Relaxed structures: P63/mmc Mg(0001) on Fd-3m Ge(111)

7 cells of Mg(0001) on 4 of Ge(111), with [41-50] along [10-1]; the film is strained by −3.7% and −3.7% in the plane and +1.8% along its normal. The learned potential PET-MAD placed the film on the substrate, for up to three pairs of terminations. DFT then relaxed up to 6 Å on each side of the interface, with the rest of the substrate held and the rest of the film rigid, and the same atoms of each slab alone.

The interface (Ge56H4Mg35), relaxed in r2SCAN+rVV10:
95
Lattice="8.0016 0 0 -4.0008 6.9296 0 0 0 48" pbc="T T F"
H 2.011 1.156 6.521
H 6.012 1.156 6.521
H 0.01 4.621 6.521
H 4.011 4.621 6.521
Ge 2.009 1.157 8.063
Ge 6.01 1.157 8.063
Ge 0.009 4.622 8.063
Ge 4.01 4.622 8.063
Ge 0.008 2.312 8.842
Ge 4.009 2.312 8.842
Ge -1.992 5.776 8.842
Ge 2.008 5.776 8.842
Ge 0.007 2.311 11.287
Ge 4.008 2.311 11.287
Ge -1.993 5.775 11.287
Ge 2.008 5.775 11.287
Ge 0.007 0.001 12.109
Ge 4.008 0.001 12.109
Ge -1.993 3.465 12.109
Ge 2.007 3.465 12.109
Ge 0 0 14.558
Ge 4.001 0 14.558
Ge -2 3.465 14.558
Ge 2 3.465 14.558
Ge 2 1.155 15.375
Ge 6.001 1.155 15.375
Ge 0 4.62 15.375
Ge 4.001 4.62 15.375
Ge 2 1.155 17.825
Ge 6.001 1.155 17.825
Ge 0 4.62 17.825
Ge 4.001 4.62 17.825
Ge 0 2.31 18.641
Ge 4.001 2.31 18.641
Ge -2 5.775 18.641
Ge 2 5.775 18.641
Ge 0 2.31 21.091
Ge 4.001 2.31 21.091
Ge -2 5.775 21.091
Ge 2 5.775 21.091
Ge 0 0 21.908
Ge 4.001 0 21.908
Ge -2 3.465 21.908
Ge 2 3.465 21.908
Ge -0.005 0.009 24.358
Ge 1.979 3.462 24.36
Ge 6.005 3.455 24.359
Ge -0.007 6.928 24.367
Ge 3.99 4.62 25.127
Ge 1.992 1.16 25.187
Ge 5.992 1.151 25.19
Ge -0.018 4.622 25.201
Ge 3.997 4.625 27.573
Ge 5.991 1.109 27.658
Ge 2.011 1.188 27.654
Ge -0.054 4.617 27.676
Ge -0.027 2.295 28.572
Ge 4.028 2.346 28.558
Ge 1.989 5.71 28.561
Ge -2.072 5.818 28.561
Mg 3.957 4.562 30.654
Mg 0.562 0.605 30.896
Mg 6.238 2.551 30.904
Mg 1.092 3.586 30.906
Mg 3.403 1.614 31.092
Mg -1.197 5.549 31.107
Mg 1.674 6.53 31.105
Mg -2.376 4.215 33.53
Mg 2.216 0.281 33.617
Mg 5.095 1.279 33.631
Mg -0.064 2.26 33.567
Mg 2.79 3.275 33.567
Mg 0.505 5.218 33.641
Mg 3.407 6.214 33.56
Mg 0.532 0.616 36.193
Mg 3.389 1.606 36.193
Mg 6.247 2.596 36.193
Mg 1.103 3.586 36.193
Mg 3.961 4.576 36.193
Mg -1.183 5.566 36.193
Mg 1.675 6.556 36.193
Mg 2.249 0.285 38.828
Mg 5.107 1.275 38.828
Mg -0.037 2.265 38.828
Mg 2.821 3.255 38.828
Mg -2.323 4.245 38.828
Mg 0.535 5.235 38.828
Mg 3.392 6.225 38.828
Mg 0.532 0.617 41.486
Mg 3.39 1.607 41.486
Mg 6.248 2.597 41.486
Mg 1.104 3.587 41.486
Mg 3.961 4.577 41.486
Mg -1.183 5.566 41.486
Mg 1.675 6.556 41.486

The strained slab of P63/mmc Mg(0001) alone (Mg35), relaxed in r2SCAN+rVV10:
35
Lattice="8.0016 0 0 -4.0008 6.9296 0 0 0 24" pbc="T T F"
Mg 0.513 0.595 6.71
Mg 3.372 1.586 6.709
Mg 6.23 2.574 6.71
Mg 1.086 3.564 6.71
Mg 3.945 4.555 6.716
Mg -1.2 5.546 6.71
Mg 1.657 6.535 6.712
Mg 2.232 0.269 9.368
Mg 5.09 1.262 9.369
Mg -0.053 2.25 9.37
Mg 2.804 3.24 9.371
Mg -2.34 4.231 9.371
Mg 0.517 5.218 9.371
Mg 3.372 6.211 9.37
Mg 0.516 0.602 11.998
Mg 3.374 1.593 11.998
Mg 6.231 2.582 11.998
Mg 1.087 3.572 11.998
Mg 3.945 4.562 11.998
Mg -1.199 5.552 11.998
Mg 1.659 6.542 11.998
Mg 2.233 0.271 14.633
Mg 5.091 1.261 14.633
Mg -0.053 2.251 14.633
Mg 2.805 3.241 14.633
Mg -2.339 4.231 14.633
Mg 0.519 5.221 14.633
Mg 3.377 6.211 14.633
Mg 0.516 0.603 17.291
Mg 3.374 1.593 17.291
Mg 6.232 2.583 17.291
Mg 1.088 3.573 17.291
Mg 3.946 4.563 17.291
Mg -1.198 5.553 17.291
Mg 1.659 6.543 17.291
